Relaxed structures from a DFT study of these cases:
- a 2-atom W cluster on TiN(111), with a full layer of F in the places of the next N
- a single W adatom on TiN(111), with a full layer of F in the places of the next N
- a 3-atom W cluster on TiN(111), with a full layer of F in the places of the next N
- a 4-atom W cluster on TiN(111), with a full layer of F in the places of the next N
- a 5-atom W cluster on TiN(111), with a full layer of F in the places of the next N
- a 6-atom W cluster on TiN(111), with a full layer of F in the places of the next N

They can include metastable forms and reference structures, such as a clean host or a free molecule. Learned potentials proposed many of the starting structures, and made any amorphous part.

A slab (F12N36O12Ti48W5, net moment 0.8 μB), relaxed in PBEsol with the first 48 atoms held:
113
Lattice="10.3475 0 0 -5.1737 8.9612 0 0 0 27.9" pbc="T T F"
O 1.725 0 2
O 6.898 0 2
O -0.862 1.494 2
O 4.311 1.494 2
O 1.725 2.987 2
O 6.898 2.987 2
O -0.862 4.481 2
O 4.311 4.481 2
O -3.449 5.974 2
O 1.725 5.974 2
O -0.862 7.468 2
O 4.311 7.468 2
Ti 3.449 0 2.95
Ti 8.623 0 2.95
Ti 0.862 1.494 2.95
Ti 6.036 1.494 2.95
Ti -1.725 2.987 2.95
Ti 3.449 2.987 2.95
Ti 0.862 4.481 2.95
Ti 6.036 4.481 2.95
Ti -1.725 5.974 2.95
Ti 3.449 5.974 2.95
Ti -4.312 7.468 2.95
Ti 0.862 7.468 2.95
N 0 0 4.17
N 5.174 0 4.17
N 2.587 1.494 4.17
N 7.761 1.494 4.17
N 0 2.987 4.17
N 5.174 2.987 4.17
N -2.587 4.481 4.17
N 2.587 4.481 4.17
N 0 5.974 4.17
N 5.174 5.974 4.17
N -2.587 7.468 4.17
N 2.587 7.468 4.17
Ti 1.725 0 5.389
Ti 6.898 0 5.389
Ti -0.862 1.494 5.389
Ti 4.311 1.494 5.389
Ti 1.725 2.987 5.389
Ti 6.898 2.987 5.389
Ti -0.862 4.481 5.389
Ti 4.311 4.481 5.389
Ti -3.449 5.974 5.389
Ti 1.725 5.974 5.389
Ti -0.862 7.468 5.389
Ti 4.311 7.468 5.389
N 3.449 -0.001 6.608
N 8.623 0.002 6.614
N 0.863 1.496 6.615
N 6.04 1.494 6.613
N 3.449 2.987 6.611
N 8.62 2.984 6.612
N 0.861 4.483 6.615
N 6.036 4.481 6.616
N -1.724 5.976 6.611
N 3.447 5.976 6.611
N -4.309 7.465 6.612
N 0.863 7.467 6.617
Ti 5.173 0.004 7.831
Ti 2.594 1.496 7.849
Ti -2.582 4.478 7.835
Ti 2.587 4.482 7.831
Ti -2.582 7.465 7.848
Ti -5.17 8.959 7.833
Ti 7.764 1.49 7.864
Ti -0.01 2.992 7.852
Ti 5.167 2.987 7.85
Ti -0.007 5.975 7.856
Ti 5.164 5.977 7.851
Ti 2.588 7.47 7.856
N 4.3 1.486 9.019
N -0.854 4.494 9.016
N 4.312 4.466 9.043
N 4.312 7.458 9.028
N 6.915 0.005 9.078
N 9.479 1.501 9.069
N 1.725 2.989 9.066
N 6.89 2.956 9.081
N -3.451 5.982 9.063
N 1.716 6 9.075
N -0.871 7.471 9.056
N -3.434 8.959 9.053
Ti 3.433 0.011 10.114
Ti 0.862 1.496 10.123
Ti 5.966 1.467 10.139
Ti 3.47 2.968 10.131
Ti -1.696 3.054 10.116
Ti 0.845 4.495 10.125
Ti 6.037 4.474 10.123
Ti -1.709 5.951 10.132
Ti 3.474 5.955 10.114
Ti 6.019 7.469 10.123
Ti 3.49 8.925 10.114
Ti 0.839 7.5 10.159
F 2.586 1.48 11.405
F 7.765 1.548 11.404
F 0.009 2.986 11.397
F 5.19 2.981 11.424
F 2.59 4.471 11.368
F 7.753 4.485 11.402
F 0.003 5.99 11.412
F 5.186 5.976 11.399
F 2.601 7.408 11.357
F -2.582 7.48 11.379
F 0.037 0.002 11.618
F 5.751 0.11 11.883
W 7.12 0.596 13.439
W 9.543 0.123 13.712
W 9.055 1.87 15.155
W 2.662 8.315 15.264
W 6.854 1.475 15.753

A slab (F12N36O12Ti48W6, net moment 0.8 μB), relaxed in r2SCAN+rVV10 with the first 48 atoms held:
114
Lattice="10.3475 0 0 -5.1737 8.9612 0 0 0 27.9" pbc="T T F"
O 1.725 0 2
O 6.898 0 2
O -0.862 1.494 2
O 4.311 1.494 2
O 1.725 2.987 2
O 6.898 2.987 2
O -0.862 4.481 2
O 4.311 4.481 2
O -3.449 5.974 2
O 1.725 5.974 2
O -0.862 7.468 2
O 4.311 7.468 2
Ti 3.449 0 2.95
Ti 8.623 0 2.95
Ti 0.862 1.494 2.95
Ti 6.036 1.494 2.95
Ti -1.725 2.987 2.95
Ti 3.449 2.987 2.95
Ti 0.862 4.481 2.95
Ti 6.036 4.481 2.95
Ti -1.725 5.974 2.95
Ti 3.449 5.974 2.95
Ti -4.312 7.468 2.95
Ti 0.862 7.468 2.95
N 0 0 4.17
N 5.174 0 4.17
N 2.587 1.494 4.17
N 7.761 1.494 4.17
N 0 2.987 4.17
N 5.174 2.987 4.17
N -2.587 4.481 4.17
N 2.587 4.481 4.17
N 0 5.974 4.17
N 5.174 5.974 4.17
N -2.587 7.468 4.17
N 2.587 7.468 4.17
Ti 1.725 0 5.389
Ti 6.898 0 5.389
Ti -0.862 1.494 5.389
Ti 4.311 1.494 5.389
Ti 1.725 2.987 5.389
Ti 6.898 2.987 5.389
Ti -0.862 4.481 5.389
Ti 4.311 4.481 5.389
Ti -3.449 5.974 5.389
Ti 1.725 5.974 5.389
Ti -0.862 7.468 5.389
Ti 4.311 7.468 5.389
N 3.443 0.004 6.622
N 8.623 0 6.624
N 0.863 1.494 6.625
N 6.036 1.494 6.635
N -1.724 2.988 6.625
N 3.442 2.984 6.622
N 0.862 4.481 6.635
N 6.043 4.477 6.622
N -1.724 5.968 6.622
N 3.449 5.982 6.622
N -4.311 7.469 6.635
N 0.868 7.471 6.623
Ti -0.001 0.003 7.869
Ti 2.576 1.493 7.869
Ti 7.764 1.494 7.869
Ti -0.001 2.985 7.87
Ti 5.163 2.999 7.86
Ti -2.581 4.472 7.869
Ti 2.602 4.485 7.861
Ti -0.005 5.99 7.863
Ti 5.169 5.959 7.86
Ti -2.571 7.464 7.862
Ti 2.592 7.478 7.869
Ti -0.011 8.949 7.863
N -0.862 1.494 8.989
N 4.311 4.48 9.007
N -0.862 7.468 9.012
N 1.708 0.028 9.128
N 6.93 0.001 9.129
N 4.277 1.493 9.089
N 1.708 2.96 9.125
N 6.931 2.986 9.125
N -0.878 4.452 9.129
N -3.432 5.944 9.088
N 1.742 6.004 9.09
N 4.296 7.497 9.124
Ti 5.989 1.494 10.145
Ti 0.885 4.52 10.148
Ti -4.288 7.426 10.145
Ti 8.678 0.095 10.243
Ti 0.755 1.496 10.244
Ti 8.675 2.893 10.244
Ti 3.468 3.057 10.165
Ti 5.966 4.462 10.165
Ti 3.501 5.924 10.164
Ti -1.675 6.027 10.17
Ti 0.793 7.483 10.17
Ti -1.705 8.893 10.17
F 2.572 1.5 11.361
F 7.761 4.465 11.361
F 2.602 7.48 11.366
F 5.146 0.014 11.453
F 5.141 2.979 11.454
F 2.598 4.516 11.452
F 0.027 5.99 11.454
F 5.198 5.95 11.454
F -2.587 7.437 11.452
F 7.342 1.536 11.704
F 0.252 3.32 11.704
F 5.336 8.577 11.697
W 9.958 0.169 13.675
W 8.096 1.732 13.679
W -0.029 2.568 13.678
W 0.391 0.842 15.843
W 8.32 0.763 15.905
W -0.954 2.883 15.901

A slab (F12N36O12Ti48W6, net moment 0.2 μB), relaxed in r2SCAN+rVV10 with the first 48 atoms held:
114
Lattice="10.3475 0 0 -5.1737 8.9612 0 0 0 27.9" pbc="T T F"
O 1.725 0 2
O 6.898 0 2
O -0.862 1.494 2
O 4.311 1.494 2
O 1.725 2.987 2
O 6.898 2.987 2
O -0.862 4.481 2
O 4.311 4.481 2
O -3.449 5.974 2
O 1.725 5.974 2
O -0.862 7.468 2
O 4.311 7.468 2
Ti 3.449 0 2.95
Ti 8.623 0 2.95
Ti 0.862 1.494 2.95
Ti 6.036 1.494 2.95
Ti -1.725 2.987 2.95
Ti 3.449 2.987 2.95
Ti 0.862 4.481 2.95
Ti 6.036 4.481 2.95
Ti -1.725 5.974 2.95
Ti 3.449 5.974 2.95
Ti -4.312 7.468 2.95
Ti 0.862 7.468 2.95
N 0 0 4.17
N 5.174 0 4.17
N 2.587 1.494 4.17
N 7.761 1.494 4.17
N 0 2.987 4.17
N 5.174 2.987 4.17
N -2.587 4.481 4.17
N 2.587 4.481 4.17
N 0 5.974 4.17
N 5.174 5.974 4.17
N -2.587 7.468 4.17
N 2.587 7.468 4.17
Ti 1.725 0 5.389
Ti 6.898 0 5.389
Ti -0.862 1.494 5.389
Ti 4.311 1.494 5.389
Ti 1.725 2.987 5.389
Ti 6.898 2.987 5.389
Ti -0.862 4.481 5.389
Ti 4.311 4.481 5.389
Ti -3.449 5.974 5.389
Ti 1.725 5.974 5.389
Ti -0.862 7.468 5.389
Ti 4.311 7.468 5.389
N 8.637 0.003 6.621
N 0.87 1.479 6.625
N 6.045 1.506 6.619
N -1.717 2.994 6.627
N 3.439 2.982 6.618
N 0.847 4.474 6.614
N 6.039 4.493 6.618
N -1.723 5.966 6.616
N 3.44 5.976 6.619
N -4.308 7.462 6.629
N 0.85 7.47 6.612
N -1.724 8.954 6.623
Ti 5.196 0.027 7.844
Ti 5.162 3.012 7.826
Ti 2.569 4.478 7.842
Ti 2.569 7.488 7.824
Ti 2.589 1.472 7.88
Ti 7.776 1.489 7.857
Ti 0.022 2.944 7.852
Ti 7.746 4.498 7.877
Ti -0.004 5.985 7.861
Ti 5.139 5.968 7.861
Ti -2.578 7.433 7.86
Ti -5.15 8.95 7.887
N 4.323 1.505 9.049
N -0.864 4.484 9.045
N 1.692 5.979 9.037
N -0.864 7.442 9.05
N 1.706 0.023 9.14
N -0.844 1.492 9.106
N 1.711 2.97 9.098
N 6.886 3.012 9.071
N 4.35 4.492 9.09
N -3.422 5.969 9.069
N 4.335 7.454 9.088
N 1.7 8.938 9.075
Ti 6.046 1.512 10.119
Ti 3.464 3.006 10.114
Ti 3.382 5.969 10.11
Ti -1.724 8.918 10.128
Ti 3.43 8.941 10.125
Ti -1.704 3.043 10.199
Ti 0.795 4.487 10.192
Ti -4.198 7.417 10.244
Ti 0.809 7.396 10.216
Ti 6.184 4.544 10.314
Ti 0.805 1.58 10.397
Ti -1.685 5.965 10.427
F 5.073 8.83 11.35
F 7.679 1.326 11.388
F 2.768 1.517 11.361
F 5.14 2.986 11.375
F 2.714 4.454 11.373
F 4.941 5.955 11.422
F 2.601 7.492 11.384
F 5.144 0.195 11.492
W -0.361 3.543 12.397
F 0.654 1.874 12.543
W -1.384 7.613 12.484
W 7.533 3.777 12.699
W 0.552 5.835 12.667
W -3.51 6.407 12.723
F 6.649 2.471 13.734
F 2.095 5.989 13.727
F 5.505 7.226 13.772
W -1.57 5.516 13.915

A slab (F12N36O12Ti48W6, net moment 0.5 μB), relaxed in RPBE with the first 48 atoms held:
114
Lattice="10.3475 0 0 -5.1737 8.9612 0 0 0 27.9" pbc="T T F"
O 1.725 0 2
O 6.898 0 2
O -0.862 1.494 2
O 4.311 1.494 2
O 1.725 2.987 2
O 6.898 2.987 2
O -0.862 4.481 2
O 4.311 4.481 2
O -3.449 5.974 2
O 1.725 5.974 2
O -0.862 7.468 2
O 4.311 7.468 2
Ti 3.449 0 2.95
Ti 8.623 0 2.95
Ti 0.862 1.494 2.95
Ti 6.036 1.494 2.95
Ti -1.725 2.987 2.95
Ti 3.449 2.987 2.95
Ti 0.862 4.481 2.95
Ti 6.036 4.481 2.95
Ti -1.725 5.974 2.95
Ti 3.449 5.974 2.95
Ti -4.312 7.468 2.95
Ti 0.862 7.468 2.95
N 0 0 4.17
N 5.174 0 4.17
N 2.587 1.494 4.17
N 7.761 1.494 4.17
N 0 2.987 4.17
N 5.174 2.987 4.17
N -2.587 4.481 4.17
N 2.587 4.481 4.17
N 0 5.974 4.17
N 5.174 5.974 4.17
N -2.587 7.468 4.17
N 2.587 7.468 4.17
Ti 1.725 0 5.389
Ti 6.898 0 5.389
Ti -0.862 1.494 5.389
Ti 4.311 1.494 5.389
Ti 1.725 2.987 5.389
Ti 6.898 2.987 5.389
Ti -0.862 4.481 5.389
Ti 4.311 4.481 5.389
Ti -3.449 5.974 5.389
Ti 1.725 5.974 5.389
Ti -0.862 7.468 5.389
Ti 4.311 7.468 5.389
N 3.447 0.004 6.659
N 0.864 1.494 6.658
N 6.035 1.493 6.668
N -1.725 2.988 6.657
N 3.446 2.984 6.659
N 0.863 4.482 6.668
N 6.041 4.48 6.659
N -1.726 5.97 6.659
N 3.447 5.979 6.659
N -4.31 7.467 6.668
N 0.867 7.468 6.659
N 3.449 8.96 6.658
Ti -0.001 0.002 7.915
Ti 2.58 1.493 7.924
Ti 7.763 1.493 7.915
Ti -0.001 2.985 7.915
Ti 5.167 2.998 7.915
Ti -2.583 4.475 7.924
Ti 2.599 4.481 7.915
Ti -0.006 5.986 7.916
Ti 5.168 5.963 7.915
Ti -2.574 7.467 7.916
Ti 2.59 7.474 7.924
Ti -0.007 8.95 7.917
N -0.862 1.494 9.074
N 4.311 4.481 9.085
N -0.862 7.468 9.088
N 1.712 0.026 9.2
N 4.301 1.494 9.182
N 1.711 2.962 9.197
N 6.926 2.988 9.197
N -0.879 4.457 9.2
N -3.443 5.964 9.181
N 1.73 5.984 9.181
N 4.296 7.492 9.197
N 1.753 8.959 9.2
Ti 8.666 0.068 10.31
Ti 0.782 1.498 10.31
Ti 6.025 1.494 10.28
Ti 8.66 2.915 10.312
Ti 3.473 3.054 10.265
Ti 0.867 4.491 10.279
Ti 5.966 4.468 10.265
Ti 3.495 5.92 10.265
Ti -1.681 6.03 10.268
Ti -4.305 7.457 10.278
Ti 0.792 7.478 10.268
Ti -1.699 8.895 10.268
F 2.559 1.497 11.525
F 7.771 4.457 11.524
F 2.603 7.49 11.526
F 5.144 0.004 11.614
F 5.136 2.99 11.614
F 2.605 4.511 11.614
F 5.19 5.941 11.614
F 0.018 5.999 11.613
F -2.575 7.44 11.613
F 7.387 1.54 11.973
F 0.217 3.288 11.97
F 5.324 8.618 11.967
W 9.98 0.174 14.023
W 8.097 1.72 14.029
W 0.013 2.578 14.021
W 0.386 0.815 16.259
W 8.293 0.76 16.282
W -0.903 2.895 16.277

A slab (F12N36O12Ti48W6), relaxed in PBEsol with the first 48 atoms held:
114
Lattice="10.3475 0 0 -5.1737 8.9612 0 0 0 27.9" pbc="T T F"
O 1.725 0 2
O 6.898 0 2
O -0.862 1.494 2
O 4.311 1.494 2
O 1.725 2.987 2
O 6.898 2.987 2
O -0.862 4.481 2
O 4.311 4.481 2
O -3.449 5.974 2
O 1.725 5.974 2
O -0.862 7.468 2
O 4.311 7.468 2
Ti 3.449 0 2.95
Ti 8.623 0 2.95
Ti 0.862 1.494 2.95
Ti 6.036 1.494 2.95
Ti -1.725 2.987 2.95
Ti 3.449 2.987 2.95
Ti 0.862 4.481 2.95
Ti 6.036 4.481 2.95
Ti -1.725 5.974 2.95
Ti 3.449 5.974 2.95
Ti -4.312 7.468 2.95
Ti 0.862 7.468 2.95
N 0 0 4.17
N 5.174 0 4.17
N 2.587 1.494 4.17
N 7.761 1.494 4.17
N 0 2.987 4.17
N 5.174 2.987 4.17
N -2.587 4.481 4.17
N 2.587 4.481 4.17
N 0 5.974 4.17
N 5.174 5.974 4.17
N -2.587 7.468 4.17
N 2.587 7.468 4.17
Ti 1.725 0 5.389
Ti 6.898 0 5.389
Ti -0.862 1.494 5.389
Ti 4.311 1.494 5.389
Ti 1.725 2.987 5.389
Ti 6.898 2.987 5.389
Ti -0.862 4.481 5.389
Ti 4.311 4.481 5.389
Ti -3.449 5.974 5.389
Ti 1.725 5.974 5.389
Ti -0.862 7.468 5.389
Ti 4.311 7.468 5.389
N 3.445 0.003 6.604
N 8.63 0.013 6.618
N 0.847 1.494 6.618
N 6.052 1.494 6.601
N -1.717 2.974 6.618
N 3.445 2.984 6.604
N 0.855 4.467 6.6
N 6.041 4.478 6.604
N -1.725 5.97 6.604
N 3.449 5.979 6.604
N -4.319 7.481 6.601
N 0.867 7.47 6.604
Ti 5.181 0.025 7.82
Ti 2.567 1.494 7.827
Ti 5.181 2.963 7.821
Ti -2.577 4.464 7.827
Ti 2.562 4.487 7.821
Ti 0.017 5.956 7.819
Ti 5.192 5.992 7.82
Ti -2.612 7.463 7.82
Ti 2.597 7.484 7.827
Ti 7.756 1.493 7.879
Ti 0.002 2.992 7.879
Ti -5.171 8.957 7.879
N 4.365 1.493 9.034
N 4.312 4.481 8.982
N 1.697 5.929 9.033
N -3.475 6.02 9.033
N -0.862 7.468 8.98
N 1.693 0.001 9.066
N 6.914 0.026 9.064
N -0.862 1.494 9.101
N 1.694 2.988 9.067
N 6.913 2.96 9.066
N -0.847 4.455 9.066
N 4.327 7.493 9.065
Ti 3.442 0.021 10.053
Ti 3.442 2.966 10.053
Ti 6.058 4.485 10.053
Ti -1.739 5.96 10.052
Ti 3.434 5.99 10.052
Ti 0.882 7.464 10.053
Ti 8.634 0.021 10.268
Ti 0.836 1.493 10.27
Ti 6.091 1.493 10.283
Ti -1.712 2.966 10.268
Ti 0.835 4.435 10.282
Ti -4.339 7.514 10.282
F 5.066 3.185 11.252
F 2.816 4.475 11.251
F 5.054 5.779 11.251
F -0.12 6.171 11.251
F -2.36 7.474 11.252
F -0.109 8.764 11.252
F 2.79 1.493 11.36
F -2.686 4.658 11.359
F 2.484 7.29 11.358
F 6.01 1.492 12.415
F 0.878 4.517 12.413
F -4.293 7.437 12.413
W -0.074 0.144 12.621
W 7.936 1.49 12.61
W -0.08 2.851 12.627
W 8.799 0.284 14.668
W 0.55 1.502 14.663
W 8.785 2.703 14.667
